Relaxed structures from a DFT study of the reaction Sb (adatom) + As (top layer) → Sb (top layer) + As (adatom) (incorporation of an adatom) on clean AlAs(110)

They can include metastable forms and reference structures, such as a clean host or a free molecule. Learned potentials proposed many of the starting structures, and made any amorphous part.

A slab (Al30As30H12Sb, net moment 1 μB), relaxed in r2SCAN+rVV10 with the first 24 atoms held:
73
Lattice="12.0183 0 0 0 11.331 0 0 0 25" pbc="T T F"
H 0 0.912 6
H 4.006 0.912 6
H 8.012 0.912 6
H 2.003 3.366 6.041
H 6.009 3.366 6.041
H 10.015 3.366 6.041
H 0 6.578 6
H 4.006 6.578 6
H 8.012 6.578 6
H 2.003 9.031 6.041
H 6.009 9.031 6.041
H 10.015 9.031 6.041
Al 0 0 7.29
Al 4.006 0 7.29
Al 8.012 0 7.29
As 2.003 4.249 7.29
As 6.009 4.249 7.29
As 10.015 4.249 7.29
Al 0 5.665 7.29
Al 4.006 5.665 7.29
Al 8.012 5.665 7.29
As 2.003 9.915 7.29
As 6.009 9.915 7.29
As 10.015 9.915 7.29
Al 2.003 2.749 9.249
As 4.012 1.347 9.316
As 8.012 1.343 9.325
As 12.012 1.347 9.316
Al 6.015 2.764 9.276
Al 10.01 2.764 9.276
As 4.011 7.018 9.311
As 8.012 7.003 9.322
As 12.013 7.018 9.312
Al 2.003 8.426 9.266
Al 6.018 8.427 9.266
Al 10.007 8.427 9.266
As 2.003 4.201 11.24
As 6.016 4.15 11.318
As 10.009 4.15 11.318
Al 4.034 5.591 11.281
Al 8.012 5.587 11.308
Al 11.99 5.591 11.283
As 2.003 9.828 11.293
As 6.023 9.815 11.303
As 10.001 9.816 11.304
Al 4.023 11.236 11.278
Al 12.001 11.237 11.279
Al 8.012 11.276 11.323
Al 2.006 2.731 13.186
As 4.027 1.352 13.277
As 8.012 1.403 13.335
As 12 1.354 13.278
As 0.005 6.992 13.278
As 4 6.992 13.276
As 8.011 7.024 13.311
Al 2.003 8.426 13.35
Al 5.996 2.837 13.439
Al 10.028 2.837 13.44
Al 5.996 8.432 13.376
Al 10.027 8.433 13.377
Al 4.011 10.831 14.831
Al 8.012 10.848 14.845
Al 12.014 10.832 14.831
Al 8.008 5.219 14.926
Al 4.007 5.367 15.106
Al 12.012 5.365 15.106
As 2.003 9.664 15.49
As 6.009 9.67 15.508
As 10.016 9.671 15.508
As 6.002 4.061 15.587
As 10.016 4.063 15.588
Sb 1.996 3.61 15.716
As 2.005 6.214 16.435

A slab (Al30As30H12Sb, net moment 1 μB), relaxed in r2SCAN+rVV10 with the first 24 atoms held:
73
Lattice="12.0183 0 0 0 11.331 0 0 0 25" pbc="T T F"
H 0 0.912 6
H 4.006 0.912 6
H 8.012 0.912 6
H 2.003 3.366 6.041
H 6.009 3.366 6.041
H 10.015 3.366 6.041
H 0 6.578 6
H 4.006 6.578 6
H 8.012 6.578 6
H 2.003 9.031 6.041
H 6.009 9.031 6.041
H 10.015 9.031 6.041
Al 0 0 7.29
Al 4.006 0 7.29
Al 8.012 0 7.29
As 2.003 4.249 7.29
As 6.009 4.249 7.29
As 10.015 4.249 7.29
Al 0 5.665 7.29
Al 4.006 5.665 7.29
Al 8.012 5.665 7.29
As 2.003 9.915 7.29
As 6.009 9.915 7.29
As 10.015 9.915 7.29
Al 2.003 8.412 9.249
As 8.012 1.343 9.322
As 4.01 1.355 9.308
As 12.015 1.355 9.308
Al 2.003 2.765 9.272
Al 6.015 2.765 9.268
Al 10.01 2.765 9.268
As 4.01 7.008 9.32
As 8.012 7.007 9.32
As 12.014 7.008 9.32
Al 6.013 8.425 9.271
Al 10.011 8.425 9.271
As 2.003 9.859 11.24
As 2.003 4.166 11.309
As 6.019 4.155 11.309
As 10.005 4.155 11.309
Al 4.018 5.58 11.295
Al 8.012 5.608 11.314
Al 12.006 5.58 11.296
As 6.016 9.814 11.306
As 10.008 9.814 11.306
Al 8.012 11.25 11.301
Al 4.034 11.252 11.271
Al 11.991 11.252 11.271
Al 2.003 8.442 13.231
As 4.011 1.316 13.265
As 8.012 1.343 13.311
As 12.014 1.316 13.265
Al 2.003 2.73 13.34
As 4.017 7.033 13.296
As 12.008 7.034 13.296
As 8.012 7.069 13.318
Al 6.003 2.762 13.375
Al 10.022 2.761 13.375
Al 5.998 8.5 13.424
Al 10.026 8.501 13.424
Al 8.012 5.183 14.821
Al 4.1 5.213 14.889
Al 11.925 5.213 14.889
Al 8.012 10.866 14.925
Al 0.028 10.984 15.057
Al 3.978 10.984 15.057
As 6.053 3.989 15.512
As 9.971 3.989 15.512
As 2.003 9.465 15.483
As 5.991 9.708 15.577
As 10.034 9.709 15.577
Sb 2.003 3.925 15.766
As 2.003 0.503 16.415

A slab (Al30As30H12Sb, net moment 1 μB), relaxed in r2SCAN+rVV10 with the first 24 atoms held:
73
Lattice="12.0183 0 0 0 11.331 0 0 0 25" pbc="T T F"
H 0 0.912 6
H 4.006 0.912 6
H 8.012 0.912 6
H 2.003 3.366 6.041
H 6.009 3.366 6.041
H 10.015 3.366 6.041
H 0 6.578 6
H 4.006 6.578 6
H 8.012 6.578 6
H 2.003 9.031 6.041
H 6.009 9.031 6.041
H 10.015 9.031 6.041
Al 0 0 7.29
Al 4.006 0 7.29
Al 8.012 0 7.29
As 2.003 4.249 7.29
As 6.009 4.249 7.29
As 10.015 4.249 7.29
Al 0 5.665 7.29
Al 4.006 5.665 7.29
Al 8.012 5.665 7.29
As 2.003 9.915 7.29
As 6.009 9.915 7.29
As 10.015 9.915 7.29
Al 10.017 8.408 9.243
As 4.004 1.342 9.325
As 0.008 1.357 9.307
As 8.007 1.359 9.304
Al 2.01 2.77 9.277
Al 6.001 2.766 9.268
Al 10.017 2.763 9.266
As 0.007 7.006 9.321
As 4.005 7.002 9.327
As 8.007 7.01 9.315
Al 2.008 8.426 9.276
Al 6.002 8.425 9.271
As 10.013 9.871 11.218
As 2.01 4.152 11.33
As 6.003 4.152 11.31
As 10.014 4.16 11.297
Al 0.006 5.578 11.297
Al 4.008 5.599 11.324
Al 8.004 5.581 11.287
As 2.009 9.809 11.319
As 6.006 9.816 11.304
Al 4.007 11.247 11.305
Al 0.027 11.254 11.27
Al 7.984 11.26 11.267
Al 10.013 8.452 13.195
As 4.014 1.343 13.314
As 8.016 1.315 13.269
As 12.006 1.313 13.269
As 8.01 7.04 13.285
As 12.013 7.038 13.293
As 4.014 7.062 13.322
Al 1.989 2.74 13.391
Al 6.027 2.763 13.38
Al 10.011 2.753 13.35
Al 1.993 8.486 13.438
Al 6.022 8.497 13.418
Al 8.015 5.17 14.815
Al 4.09 5.233 14.898
Al 11.935 5.222 14.891
Al 4.009 10.863 14.924
Al 8.032 10.97 15.048
Al 12 10.97 15.05
As 6.052 3.999 15.511
As 9.977 3.977 15.495
As 10.019 9.443 15.471
As 1.991 9.703 15.585
As 6.026 9.696 15.576
Sb 2 3.954 15.796
As 10.013 0.435 16.411

A slab (Al30As30H12Sb, net moment 1 μB), relaxed in r2SCAN+rVV10 with the first 24 atoms held:
73
Lattice="12.0183 0 0 0 11.331 0 0 0 25" pbc="T T F"
H 0 0.912 6
H 4.006 0.912 6
H 8.012 0.912 6
H 2.003 3.366 6.041
H 6.009 3.366 6.041
H 10.015 3.366 6.041
H 0 6.578 6
H 4.006 6.578 6
H 8.012 6.578 6
H 2.003 9.031 6.041
H 6.009 9.031 6.041
H 10.015 9.031 6.041
Al 0 0 7.29
Al 4.006 0 7.29
Al 8.012 0 7.29
As 2.003 4.249 7.29
As 6.009 4.249 7.29
As 10.015 4.249 7.29
Al 0 5.665 7.29
Al 4.006 5.665 7.29
Al 8.012 5.665 7.29
As 2.003 9.915 7.29
As 6.009 9.915 7.29
As 10.015 9.915 7.29
Al 6.008 8.414 9.242
As 0.002 1.348 9.319
As 3.997 1.357 9.314
As 8.02 1.361 9.311
Al 1.996 2.768 9.279
Al 6.007 2.757 9.265
Al 10.024 2.764 9.271
As 0.002 6.994 9.334
As 3.999 7.005 9.317
As 8.018 7.009 9.309
Al 1.996 8.428 9.274
Al 10.024 8.426 9.269
As 6.013 9.895 11.21
As 2.001 4.111 11.347
As 6.01 4.134 11.301
As 10.018 4.113 11.329
Al 3.989 5.54 11.269
Al 8.031 5.541 11.253
Al 0 5.551 11.31
As 1.986 9.851 11.302
As 10.029 9.858 11.287
Al 3.987 11.278 11.296
Al 8.033 11.286 11.293
Al 12.017 11.311 11.332
Al 6.009 8.381 13.121
As 3.995 7.016 13.191
As 8.03 7.019 13.172
As 12.011 7.018 13.28
Al 2.001 8.423 13.333
Al 10.017 8.435 13.313
As 4.029 1.319 13.363
As 7.999 1.329 13.361
As 12.007 1.409 13.379
Al 6.012 2.813 13.408
Al 2.035 2.819 13.504
Al 9.973 2.853 13.497
Al 8.123 10.752 14.849
Al 3.909 10.742 14.853
Al 0.002 10.828 14.854
Al 11.934 5.287 14.98
Al 7.887 5.511 15.086
Al 4.245 5.624 15.187
As 6.022 9.543 15.344
As 6.04 4.001 15.529
As 1.956 9.571 15.534
As 10.068 9.566 15.525
As 9.897 4.178 15.573
Sb 2.1 4.156 15.84
As 6.078 7.126 16.271

A slab (Al30As30H12Sb, net moment 1 μB), relaxed in r2SCAN+rVV10 with the first 24 atoms held:
73
Lattice="12.0183 0 0 0 11.331 0 0 0 25" pbc="T T F"
H 0 0.912 6
H 4.006 0.912 6
H 8.012 0.912 6
H 2.003 3.366 6.041
H 6.009 3.366 6.041
H 10.015 3.366 6.041
H 0 6.578 6
H 4.006 6.578 6
H 8.012 6.578 6
H 2.003 9.031 6.041
H 6.009 9.031 6.041
H 10.015 9.031 6.041
Al 0 0 7.29
Al 4.006 0 7.29
Al 8.012 0 7.29
As 2.003 4.249 7.29
As 6.009 4.249 7.29
As 10.015 4.249 7.29
Al 0 5.665 7.29
Al 4.006 5.665 7.29
Al 8.012 5.665 7.29
As 2.003 9.915 7.29
As 6.009 9.915 7.29
As 10.015 9.915 7.29
Al 6.008 2.748 9.248
As 0.002 1.343 9.322
As 3.999 1.345 9.319
As 8.017 1.348 9.316
Al 1.999 2.766 9.281
Al 10.021 2.763 9.273
As 0.002 7.004 9.326
As 4 7.015 9.313
As 8.017 7.02 9.304
Al 1.998 8.429 9.27
Al 6.007 8.425 9.264
Al 10.022 8.427 9.264
As 6.01 4.202 11.235
As 1.997 4.149 11.33
As 10.02 4.149 11.312
Al 3.981 5.591 11.287
Al 8.039 5.594 11.27
Al 12.017 5.583 11.311
As 1.996 9.815 11.312
As 6.012 9.827 11.29
As 10.021 9.821 11.296
Al 4.001 11.242 11.288
Al 8.021 11.247 11.284
Al -0.001 11.262 11.309
Al 6.016 2.774 13.211
As 4.011 1.359 13.293
As 8.018 1.36 13.29
As 12.007 1.378 13.316
As 4.015 6.997 13.279
As 8.012 7 13.259
As 12.011 7.022 13.312
Al 6.011 8.427 13.346
Al 2.007 2.792 13.428
Al 10.002 2.82 13.422
Al 2.015 8.429 13.39
Al 10.002 8.44 13.368
Al 4.01 10.828 14.838
Al 8.014 10.829 14.835
Al 12.017 10.839 14.842
Al 8.014 5.315 15.024
Al 11.935 5.252 14.966
Al 4.1 5.387 15.116
As 6.039 3.801 15.471
As 6.014 9.649 15.494
As 2.006 9.674 15.515
As 10.013 9.665 15.507
As 9.968 4.021 15.577
Sb 2.016 3.977 15.848
As 6.098 6.107 16.443

A slab (Al30As30H12Sb, net moment 1 μB), relaxed in r2SCAN+rVV10 with the first 24 atoms held:
73
Lattice="12.0183 0 0 0 11.331 0 0 0 25" pbc="T T F"
H 0 0.912 6
H 4.006 0.912 6
H 8.012 0.912 6
H 2.003 3.366 6.041
H 6.009 3.366 6.041
H 10.015 3.366 6.041
H 0 6.578 6
H 4.006 6.578 6
H 8.012 6.578 6
H 2.003 9.031 6.041
H 6.009 9.031 6.041
H 10.015 9.031 6.041
Al 0 0 7.29
Al 4.006 0 7.29
Al 8.012 0 7.29
As 2.003 4.249 7.29
As 6.009 4.249 7.29
As 10.015 4.249 7.29
Al 0 5.665 7.29
Al 4.006 5.665 7.29
Al 8.012 5.665 7.29
As 2.003 9.915 7.29
As 6.009 9.915 7.29
As 10.015 9.915 7.29
Al 10.017 2.749 9.248
As 0.006 1.345 9.319
As 4.004 1.342 9.322
As 8.007 1.348 9.316
Al 2.007 2.766 9.281
Al 6.003 2.762 9.273
As 0.007 7.016 9.312
As 4.005 7.005 9.327
As 8.008 7.02 9.304
Al 2.008 8.43 9.27
Al 6.003 8.428 9.265
Al 10.017 8.425 9.265
As 10.014 4.202 11.235
As 2.008 4.148 11.33
As 6.005 4.149 11.312
Al 0.025 5.591 11.286
Al 4.007 5.582 11.31
Al 7.985 5.594 11.27
As 2.008 9.814 11.314
As 6.006 9.821 11.298
As 10.012 9.827 11.292
Al 0.005 11.243 11.29
Al 8.006 11.25 11.287
Al 4.007 11.26 11.308
Al 10.016 2.784 13.22
As 4.021 1.377 13.314
As 8.014 1.366 13.295
As 12.016 1.362 13.294
As 4.011 7.019 13.313
As 8.011 6.995 13.262
As 12.006 6.995 13.278
Al 10.01 8.425 13.348
Al 2.004 2.792 13.431
Al 6.025 2.822 13.422
Al 1.989 8.426 13.39
Al 6.021 8.436 13.368
Al 4.009 10.839 14.843
Al 8.014 10.834 14.839
Al 12.014 10.832 14.841
Al 4.078 5.253 14.974
Al 8.005 5.316 15.034
Al 11.908 5.386 15.114
As 9.97 3.794 15.487
As 2.001 9.674 15.514
As 6.014 9.665 15.504
As 10.012 9.65 15.494
As 6.048 4.021 15.577
Sb 1.976 3.98 15.849
As 9.924 6.097 16.46
